Relaxed structures from a DFT study of these cases:
- MoO2Cl2 adsorbed on a full inhibitor layer of benzenethiol (bound by PhSH + NH2* → C6H5S* + NH3; 3.4 per nm²) on amorphous Si3N4 with 4.3 NH2 and 4.3 NH per nm²
- the reaction N-H* + MoO2Cl2 → N-MoO2Cl* + HCl at a full inhibitor layer of benzenethiol (bound by PhSH + NH2* → C6H5S* + NH3; 3.4 per nm²) on amorphous Si3N4 with 4.3 NH2 and 4.3 NH per nm²
- the reaction [C6H5S]* + MoO2Cl2 → Cl* + [C6H5S]MoO2Cl at a full inhibitor layer of benzenethiol (bound by PhSH + NH2* → C6H5S* + NH3; 3.4 per nm²) on amorphous Si3N4 with 4.3 NH2 and 4.3 NH per nm²
- MoO2Cl2 adsorbed on a full inhibitor layer of benzenethiol (bound by PhSH + NH2* → C6H5S* + NH3; 3.4 per nm²), less one molecule per cell, on amorphous Si3N4 with 4.3 NH2 and 4.3 NH per nm²
- the reaction N-H* + MoO2Cl2 → N-MoO2Cl* + HCl at a full inhibitor layer of benzenethiol (bound by PhSH + NH2* → C6H5S* + NH3; 3.4 per nm²), less one molecule per cell, on amorphous Si3N4 with 4.3 NH2 and 4.3 NH per nm²
- the reaction [C6H5S]* + MoO2Cl2 → Cl* + [C6H5S]MoO2Cl at a full inhibitor layer of benzenethiol (bound by PhSH + NH2* → C6H5S* + NH3; 3.4 per nm²), less one molecule per cell, on amorphous Si3N4 with 4.3 NH2 and 4.3 NH per nm²

They can include metastable forms and reference structures, such as a clean host or a free molecule. Learned potentials proposed many of the starting structures, and made any amorphous part.

A slab (C18H37N43S3Si31), relaxed in r2SCAN+rVV10 with the first 39 atoms held:
132
Lattice="10.7284 0 0 0.5929 10.8538 0 0 0 25" pbc="T T F"
H 2.188 4.547 6
H 5.754 2.33 6.18
H 10.494 4.261 6.169
H 3.997 7.335 6.398
H 6.981 8.052 6.418
H 3.483 2.948 6.589
H 6.258 10.457 6.727
H 5.228 4.859 6.786
Si 1.007 4.577 6.898
H 1.956 8.568 7.009
H 10.335 1.802 7.179
N 3.734 6.919 7.282
Si 5.192 1.868 7.478
N 3.711 2.662 7.536
N 8.811 6.255 7.483
H 2.967 10.382 7.474
N 5.474 0.144 7.553
H 8.732 0.884 7.606
H 11.187 8.916 7.608
N 0.959 6.191 7.706
Si 7.428 7.49 7.714
N 8.138 0.096 7.828
Si 4.791 5.75 7.882
Si 2.231 7.385 7.867
N 10.335 8.554 8.019
N 1.193 3.546 8.275
Si 10.277 6.88 8.401
N 3.258 10.443 8.433
Si 10.619 2.415 8.501
N 6.178 6.616 8.522
Si 6.697 0.455 8.707
N 6.376 2.136 8.839
Si 2.889 3.427 8.774
Si 9.291 9.658 8.783
Si 8.696 4.95 8.914
N 7.897 8.588 8.904
N 9.094 3.269 8.985
N 3.942 4.813 9.137
N 2.371 7.853 9.543
Si 2.259 0.799 9.616
N 0.539 1.139 9.558
Si 3.48 9.263 9.632
Si 7.488 3.037 9.843
N 9.803 5.954 9.775
N 7.271 4.744 9.884
N 3.069 2.274 10.01
N 4.979 8.638 10.014
Si 6.636 8.92 10.036
Si 6.426 6.203 10.212
N 7.11 10.529 10.349
N 9.656 10.507 10.308
Si 3.938 5.086 10.83
N 3.416 10.561 10.802
Si 10.524 0.278 10.905
Si 1.978 7.071 11.106
N 7.047 7.59 11.084
N 5.014 6.289 11.234
N 2.325 5.342 11.324
Si 10.053 5.758 11.431
N 7.749 2.5 11.484
Si 8.439 10.286 11.497
Si 3.65 2.452 11.636
N 4.652 3.794 11.649
Si 4.696 7.944 11.622
N 0.969 9.707 11.64
N 0.386 7.072 11.695
N 10.541 4.123 11.796
N 3.038 7.996 12.146
N 4.75 1.25 12.17
N 10.468 1.385 12.255
Si 9.431 2.796 12.29
Si 4.369 10.7 12.25
Si 1.448 4.238 12.382
Si 10.664 8.562 12.425
N 8.984 8.832 12.357
Si 6.444 1.71 12.515
N 8.75 6.02 12.498
Si 7.935 7.489 12.516
N 2.226 2.705 12.619
H 4.958 4.084 12.575
N 5.276 9.276 12.587
N 7.349 0.309 12.859
Si 2.144 9.366 12.869
H 8.543 5.282 13.167
Si 1.249 1.373 13.275
N 2.959 10.835 13.317
H 5.544 9.172 13.56
H 7.799 0.128 13.741
N 9.039 3.302 13.871
N 0.881 8.75 13.876
S 0.969 5.166 14.312
S 6.786 7.401 14.347
S 6.13 2.756 14.418
H 9.723 3.856 14.375
H 3.745 6.209 14.371
H 8.347 2.877 14.47
H 1 7.988 14.531
H 6.726 10.623 14.838
N 0.696 1.514 14.865
H 10.623 2.08 15.085
C 5.117 1.611 15.34
C 3.483 5.801 15.343
H 9.025 8.974 15.312
C 5.352 0.236 15.422
C 2.25 5.175 15.53
C 8.082 7.052 15.518
H 1.367 1.447 15.615
C 9.027 8.026 15.836
H 7.369 5.062 15.913
C 4.111 2.176 16.119
H 3.927 3.238 16.057
C 8.095 5.822 16.178
H 5.315 6.405 16.265
H 5.353 9.23 16.292
C 5.165 10.298 16.255
C 4.359 5.922 16.416
C 1.916 4.674 16.793
C 9.981 7.771 16.812
H 0.959 4.183 16.924
C 3.577 0.01 17.041
C 3.362 1.381 16.978
H 10.721 8.531 17.037
C 9.039 5.587 17.17
C 9.98 6.56 17.492
H 2.6 1.847 17.594
H 9.037 4.635 17.69
C 4.017 5.444 17.676
H 3.571 10.243 17.696
C 2.789 4.82 17.861
H 10.718 6.371 18.261
H 4.707 5.554 18.504
H 2.515 4.432 18.836

A slab (C18Cl2H37MoN43O2S3Si31), relaxed in r2SCAN+rVV10 with the first 39 atoms held:
137
Lattice="10.7284 0 0 0.5929 10.8538 0 0 0 27.5" pbc="T T F"
H 2.188 4.547 6
H 5.754 2.33 6.18
H 10.494 4.261 6.169
H 3.997 7.335 6.398
H 6.981 8.052 6.417
H 3.483 2.948 6.589
H 6.258 10.457 6.727
H 5.228 4.859 6.786
Si 1.007 4.577 6.898
H 1.956 8.568 7.009
H 10.335 1.802 7.178
N 3.734 6.919 7.282
Si 5.192 1.868 7.478
N 3.711 2.662 7.536
N 8.811 6.255 7.483
H 2.967 10.382 7.474
N 5.474 0.144 7.553
H 8.732 0.884 7.605
H 11.187 8.916 7.608
N 0.959 6.191 7.706
Si 7.428 7.49 7.714
N 8.138 0.096 7.828
Si 4.791 5.75 7.882
Si 2.231 7.385 7.867
N 10.335 8.554 8.019
N 1.193 3.546 8.275
Si 10.277 6.88 8.401
N 3.258 10.443 8.433
Si 10.619 2.415 8.501
N 6.178 6.616 8.522
Si 6.697 0.455 8.707
N 6.376 2.136 8.839
Si 2.889 3.427 8.774
Si 9.291 9.658 8.783
Si 8.696 4.95 8.914
N 7.897 8.588 8.904
N 9.094 3.269 8.985
N 3.942 4.813 9.137
N 2.371 7.853 9.543
N 0.536 1.13 9.542
Si 2.254 0.794 9.614
Si 3.492 9.254 9.621
Si 7.493 3.033 9.849
N 9.8 5.961 9.783
N 7.273 4.745 9.886
N 3.059 2.27 10.011
N 4.984 8.635 10.01
Si 6.642 8.922 10.042
Si 6.428 6.203 10.218
N 7.105 10.534 10.34
N 9.644 10.513 10.318
Si 3.941 5.085 10.825
N 3.395 10.541 10.805
Si 10.513 0.296 10.888
Si 1.995 7.059 11.094
N 7.018 7.6 11.119
N 5.009 6.286 11.226
N 2.332 5.346 11.327
Si 10.046 5.753 11.443
N 7.778 2.486 11.477
Si 8.412 10.322 11.52
Si 3.661 2.462 11.63
N 4.67 3.795 11.626
Si 4.737 7.938 11.632
N 0.951 9.715 11.636
N 0.401 7.077 11.689
N 10.55 4.125 11.806
N 4.751 1.254 12.148
N 3.044 7.995 12.137
N 10.512 1.386 12.239
Si 4.392 10.71 12.225
Si 9.443 2.788 12.297
Si 10.621 8.561 12.322
N 8.968 8.836 12.334
Si 1.45 4.273 12.412
Si 6.453 1.729 12.544
N 8.749 6.027 12.512
N 2.252 2.738 12.63
H 4.952 4.1 12.556
Si 7.913 7.49 12.571
N 5.267 9.291 12.586
Si 2.197 9.39 12.764
N 7.304 0.308 12.891
Si 1.286 1.419 13.244
H 8.615 5.313 13.226
N 2.953 10.843 13.297
H 5.698 9.233 13.505
H 7.723 0.078 13.802
N 9.091 3.244 13.894
N 0.894 8.7 13.872
S 6.102 2.948 14.293
S 0.968 5.189 14.325
H 9.9 3.549 14.428
S 6.73 7.443 14.36
H 1.093 7.835 14.375
H 8.509 2.656 14.475
H 3.816 4.359 14.475
H 11.173 9.389 14.527
H 4.586 0.431 14.713
N 0.752 1.672 14.848
H 10.516 1.274 14.992
H 7.828 4.882 15.186
C 3.628 5.157 15.181
C 2.359 5.708 15.292
Cl 9.772 10.708 15.414
C 5.219 0.615 15.569
C 6.013 1.758 15.62
C 7.892 6.982 15.638
C 8.224 5.645 15.843
H 5.61 5.11 15.975
C 4.631 5.566 16.047
C 2.098 6.672 16.272
H 8.105 9.003 16.337
H 1.095 7.066 16.397
O 3.017 2.609 16.453
C 8.368 7.968 16.497
Mo 1.512 1.865 16.59
H 5.172 9.705 16.595
C 5.786 10.597 16.648
C 6.746 2.046 16.769
H 7.36 2.938 16.812
C 9.068 5.298 16.89
H 9.359 4.265 17.04
C 4.386 6.532 17.015
C 3.115 7.082 17.125
O 0.476 2.827 17.527
C 9.206 7.61 17.548
Cl 2.339 10.673 17.563
C 9.561 6.28 17.744
H 5.18 6.839 17.686
C 5.925 0.028 17.796
C 6.689 1.185 17.857
H 2.901 7.823 17.886
H 9.587 8.386 18.202
H 10.223 6 18.554
H 6.488 10.203 18.64
H 7.265 1.415 18.745

A slab (C18ClH36MoN43O2S3Si31), relaxed in r2SCAN+rVV10 with the first 39 atoms held:
135
Lattice="10.7284 0 0 0.5929 10.8538 0 0 0 27.5" pbc="T T F"
H 2.188 4.547 6
H 5.754 2.33 6.18
H 10.494 4.261 6.169
H 3.997 7.335 6.398
H 6.981 8.052 6.417
H 3.483 2.948 6.589
H 6.258 10.457 6.727
H 5.228 4.859 6.786
Si 1.007 4.577 6.898
H 1.956 8.568 7.009
H 10.335 1.802 7.178
N 3.734 6.919 7.282
Si 5.192 1.868 7.478
N 3.711 2.662 7.536
N 8.811 6.255 7.483
H 2.967 10.382 7.474
N 5.474 0.144 7.553
H 8.732 0.884 7.605
H 11.187 8.916 7.608
N 0.959 6.191 7.706
Si 7.428 7.49 7.714
N 8.138 0.096 7.828
Si 4.791 5.75 7.882
Si 2.231 7.385 7.867
N 10.335 8.554 8.019
N 1.193 3.546 8.275
Si 10.277 6.88 8.401
N 3.258 10.443 8.433
Si 10.619 2.415 8.501
N 6.178 6.616 8.522
Si 6.697 0.455 8.707
N 6.376 2.136 8.839
Si 2.889 3.427 8.774
Si 9.291 9.658 8.783
Si 8.696 4.95 8.914
N 7.897 8.588 8.904
N 9.094 3.269 8.985
N 3.942 4.813 9.137
N 2.371 7.853 9.543
N 0.545 1.137 9.541
Si 2.262 0.801 9.61
Si 3.479 9.261 9.635
Si 7.492 3.034 9.84
N 9.796 5.957 9.78
N 7.271 4.742 9.889
N 3.066 2.277 10.014
N 4.98 8.65 10.035
Si 6.64 8.92 10.04
Si 6.424 6.203 10.217
N 7.107 10.533 10.339
N 9.647 10.537 10.302
Si 3.93 5.088 10.827
N 3.406 10.564 10.805
Si 10.528 0.278 10.879
Si 1.971 7.07 11.105
N 7.033 7.593 11.097
N 5.007 6.287 11.229
N 2.314 5.341 11.302
Si 10.042 5.767 11.44
N 7.766 2.481 11.476
Si 8.432 10.335 11.5
Si 3.645 2.45 11.64
Si 4.704 7.938 11.639
N 0.969 9.703 11.603
N 4.637 3.799 11.667
N 11.103 7.084 11.69
N 10.536 4.133 11.811
N 3.034 7.996 12.146
N 4.741 1.246 12.17
N 10.491 1.386 12.224
Si 4.371 10.696 12.24
Si 9.438 2.79 12.285
N 8.962 8.861 12.326
Si 1.449 4.255 12.389
Si 10.638 8.584 12.396
Si 6.441 1.731 12.525
N 8.734 6.04 12.509
Si 7.917 7.519 12.543
N 2.222 2.702 12.631
H 4.868 4.114 12.607
N 5.272 9.276 12.62
Si 2.129 9.358 12.843
N 7.39 0.371 12.89
Si 1.255 1.365 13.232
H 8.58 5.365 13.246
N 2.944 10.826 13.32
H 5.418 9.167 13.621
H 7.892 10.673 13.732
N 9.151 3.161 13.94
N 0.845 8.79 13.851
H 8.221 3.088 14.345
H 9.663 3.941 14.341
S 1.13 5.203 14.304
S 6.089 2.866 14.352
S 6.826 7.527 14.407
H 0.919 8.05 14.534
H 10.395 2.074 14.695
N 0.583 1.576 14.817
H 3.999 0.968 14.991
C 2.605 5.222 15.301
H 2.755 7.371 15.269
C 6.046 1.442 15.433
C 4.885 0.682 15.539
H 2.727 3.097 15.517
C 8.006 6.762 15.504
H 9.412 8.397 15.495
C 3.125 6.453 15.709
C 3.113 4.048 15.849
H 6.768 5.035 15.753
C 9.183 7.409 15.88
C 7.696 5.511 16.034
H 8.077 1.698 16.112
C 7.177 1.099 16.178
H 4.539 9.844 16.447
C 5.455 10.419 16.365
Mo 0.792 1.139 16.658
C 4.105 6.5 16.692
C 10.063 6.767 16.745
C 4.086 4.101 16.839
C 8.576 4.889 16.912
H 10.993 7.251 17.019
H 4.498 7.458 17.01
C 7.735 10.838 17.007
Cl 0.763 9.856 17.126
C 6.583 10.063 17.093
O 2.4 1.318 17.152
H 4.44 3.175 17.277
H 8.336 3.912 17.317
C 4.572 5.327 17.274
C 9.77 5.508 17.257
O 10.513 2.204 17.506
H 8.614 10.576 17.583
H 6.569 9.188 17.732
H 10.468 5.007 17.915
H 5.32 5.37 18.057

A slab (C18Cl2H37MoN43O2S3Si31), relaxed in r2SCAN+rVV10 with the first 39 atoms held:
137
Lattice="10.7284 0 0 0.5929 10.8538 0 0 0 27.5" pbc="T T F"
H 2.188 4.547 6
H 5.754 2.33 6.18
H 10.494 4.261 6.169
H 3.997 7.335 6.398
H 6.981 8.052 6.417
H 3.483 2.948 6.589
H 6.258 10.457 6.727
H 5.228 4.859 6.786
Si 1.007 4.577 6.898
H 1.956 8.568 7.009
H 10.335 1.802 7.178
N 3.734 6.919 7.282
Si 5.192 1.868 7.478
N 3.711 2.662 7.536
N 8.811 6.255 7.483
H 2.967 10.382 7.474
N 5.474 0.144 7.553
H 8.732 0.884 7.605
H 11.187 8.916 7.608
N 0.959 6.191 7.706
Si 7.428 7.49 7.714
N 8.138 0.096 7.828
Si 4.791 5.75 7.882
Si 2.231 7.385 7.867
N 10.335 8.554 8.019
N 1.193 3.546 8.275
Si 10.277 6.88 8.401
N 3.258 10.443 8.433
Si 10.619 2.415 8.501
N 6.178 6.616 8.522
Si 6.697 0.455 8.707
N 6.376 2.136 8.839
Si 2.889 3.427 8.774
Si 9.291 9.658 8.783
Si 8.696 4.95 8.914
N 7.897 8.588 8.904
N 9.094 3.269 8.985
N 3.942 4.813 9.137
N 2.371 7.853 9.543
N 0.543 1.132 9.54
Si 2.262 0.8 9.612
Si 3.483 9.26 9.63
Si 7.492 3.032 9.84
N 9.797 5.965 9.779
N 7.271 4.741 9.889
N 3.063 2.28 10.02
N 4.981 8.641 10.016
Si 6.641 8.92 10.039
Si 6.425 6.201 10.216
N 7.104 10.533 10.34
N 9.643 10.524 10.31
Si 3.926 5.092 10.826
N 3.414 10.561 10.8
Si 10.526 0.271 10.88
Si 1.967 7.08 11.105
N 7.034 7.591 11.099
N 5.008 6.288 11.23
N 2.306 5.349 11.293
Si 10.045 5.768 11.437
N 7.764 2.477 11.474
Si 8.425 10.333 11.508
Si 4.708 7.942 11.625
N 0.968 9.696 11.608
Si 3.635 2.456 11.653
N 4.621 3.809 11.685
N 11.107 7.084 11.717
N 10.538 4.123 11.766
N 3.042 7.998 12.14
N 4.739 1.258 12.18
N 10.486 1.381 12.221
Si 4.378 10.702 12.235
Si 9.438 2.794 12.271
Si 1.43 4.254 12.342
Si 10.64 8.586 12.425
N 8.957 8.858 12.356
Si 6.441 1.748 12.544
N 8.744 6.029 12.504
Si 7.92 7.501 12.543
N 2.191 2.711 12.623
H 4.851 4.132 12.622
N 5.279 9.283 12.593
Si 2.145 9.363 12.835
N 7.381 0.376 12.894
Si 1.257 1.369 13.225
H 8.571 5.323 13.211
N 2.952 10.836 13.306
H 5.573 9.17 13.56
H 7.857 10.68 13.735
N 9.15 3.22 13.89
N 0.868 8.82 13.869
Cl 1.326 5.158 14.226
S 6.107 2.881 14.381
H 8.265 3.089 14.365
H 9.752 3.874 14.374
S 6.819 7.406 14.401
H 0.948 8.126 14.599
H 10.325 1.772 14.737
H 4.46 0.51 14.895
N 0.549 1.399 14.862
H 0.435 0.406 15.086
H 8.835 9.323 15.253
C 6.25 1.518 15.536
C 8.194 7.289 15.538
C 5.304 0.494 15.572
C 8.996 8.4 15.794
H 3.72 5.272 15.909
S 2.901 2.549 16.062
H 7.759 5.245 16.054
C 8.392 6.104 16.249
H 8.032 2.329 16.445
C 7.297 1.532 16.457
C 6.002 10.345 16.529
O 10.184 3.188 16.622
H 5.256 9.558 16.556
C 4.236 4.83 16.753
C 9.994 8.329 16.758
H 10.606 9.202 16.956
Mo 0.768 2.196 17.063
C 3.974 3.503 17.102
C 9.38 6.048 17.225
H 5.366 6.593 17.203
C 7.388 0.529 17.415
O 0.229 0.618 17.406
C 5.16 5.566 17.483
C 10.183 7.155 17.478
C 7.038 10.362 17.455
H 9.525 5.13 17.78
H 8.21 0.547 18.121
C 4.648 2.92 18.174
H 10.95 7.103 18.241
H 7.117 9.578 18.198
H 4.456 1.884 18.426
C 5.83 4.986 18.555
C 5.571 3.663 18.896
Cl 1.402 3.043 19.08
H 6.559 5.56 19.114
H 6.097 3.201 19.723

A slab (C12ClH32N43S2Si31), relaxed in r2SCAN+rVV10 with the first 39 atoms held:
121
Lattice="10.7284 0 0 0.5929 10.8538 0 0 0 27.5" pbc="T T F"
H 2.188 4.547 6
H 5.754 2.33 6.18
H 10.494 4.261 6.169
H 3.997 7.335 6.398
H 6.981 8.052 6.417
H 3.483 2.948 6.589
H 6.258 10.457 6.727
H 5.228 4.859 6.786
Si 1.007 4.577 6.898
H 1.956 8.568 7.009
H 10.335 1.802 7.178
N 3.734 6.919 7.282
Si 5.192 1.868 7.478
N 3.711 2.662 7.536
N 8.811 6.255 7.483
H 2.967 10.382 7.474
N 5.474 0.144 7.553
H 8.732 0.884 7.605
H 11.187 8.916 7.608
N 0.959 6.191 7.706
Si 7.428 7.49 7.714
N 8.138 0.096 7.828
Si 4.791 5.75 7.882
Si 2.231 7.385 7.867
N 10.335 8.554 8.019
N 1.193 3.546 8.275
Si 10.277 6.88 8.401
N 3.258 10.443 8.433
Si 10.619 2.415 8.501
N 6.178 6.616 8.522
Si 6.697 0.455 8.707
N 6.376 2.136 8.839
Si 2.889 3.427 8.774
Si 9.291 9.658 8.783
Si 8.696 4.95 8.914
N 7.897 8.588 8.904
N 9.094 3.269 8.985
N 3.942 4.813 9.137
N 2.371 7.853 9.543
Si 2.258 0.798 9.612
N 0.539 1.142 9.558
Si 3.481 9.263 9.634
Si 7.491 3.033 9.843
N 9.801 5.957 9.779
N 7.272 4.742 9.891
N 3.079 2.267 9.998
N 4.98 8.645 10.029
Si 6.64 8.919 10.039
Si 6.424 6.202 10.216
N 7.105 10.531 10.342
N 9.644 10.528 10.311
Si 3.93 5.091 10.825
N 3.412 10.563 10.801
Si 10.519 0.283 10.902
Si 1.968 7.074 11.104
N 7.043 7.589 11.091
N 5.008 6.289 11.233
N 2.308 5.343 11.293
Si 10.046 5.763 11.439
N 7.757 2.48 11.482
Si 8.427 10.33 11.508
Si 3.643 2.445 11.626
Si 4.695 7.942 11.633
N 0.958 9.706 11.629
N 4.632 3.797 11.654
N 11.106 7.076 11.71
N 10.54 4.124 11.794
N 3.032 7.997 12.141
N 4.739 1.252 12.185
Si 4.363 10.698 12.248
N 10.463 1.382 12.255
Si 9.433 2.796 12.302
Si 1.448 4.226 12.337
Si 10.642 8.575 12.423
N 8.96 8.857 12.358
Si 6.437 1.736 12.525
N 8.745 6.035 12.51
Si 7.92 7.504 12.533
N 2.207 2.685 12.58
H 4.881 4.098 12.593
N 5.274 9.276 12.613
N 7.379 0.371 12.896
Si 2.132 9.36 12.856
H 8.555 5.311 13.194
Si 1.237 1.367 13.26
N 2.945 10.826 13.31
H 5.437 9.161 13.61
H 7.863 10.661 13.728
N 9.115 3.302 13.897
N 0.87 8.754 13.871
H 9.737 3.966 14.336
Cl 1.424 5.091 14.259
S 6.102 2.888 14.367
H 8.29 3.09 14.44
S 6.806 7.447 14.396
H 0.997 7.983 14.513
N 0.695 1.557 14.851
H 3.584 1.695 15.026
H 10.577 2.086 15.003
H 9.233 8.754 15.337
C 5.678 1.484 15.381
C 4.345 1.116 15.532
C 8.106 6.926 15.498
H 1.345 1.629 15.617
C 9.168 7.778 15.802
H 7.719 1.047 15.908
H 7.195 5.017 15.863
C 6.681 0.756 16.028
C 8.024 5.671 16.102
C 4.013 0.005 16.299
H 3.568 10.556 16.374
C 10.152 7.361 16.69
C 6.935 10.509 16.803
H 10.978 8.028 16.913
C 5.603 10.126 16.932
C 9.009 5.27 16.997
C 10.079 6.109 17.288
H 7.714 9.938 17.295
H 8.939 4.293 17.463
H 5.347 9.253 17.52
H 10.85 5.79 17.978
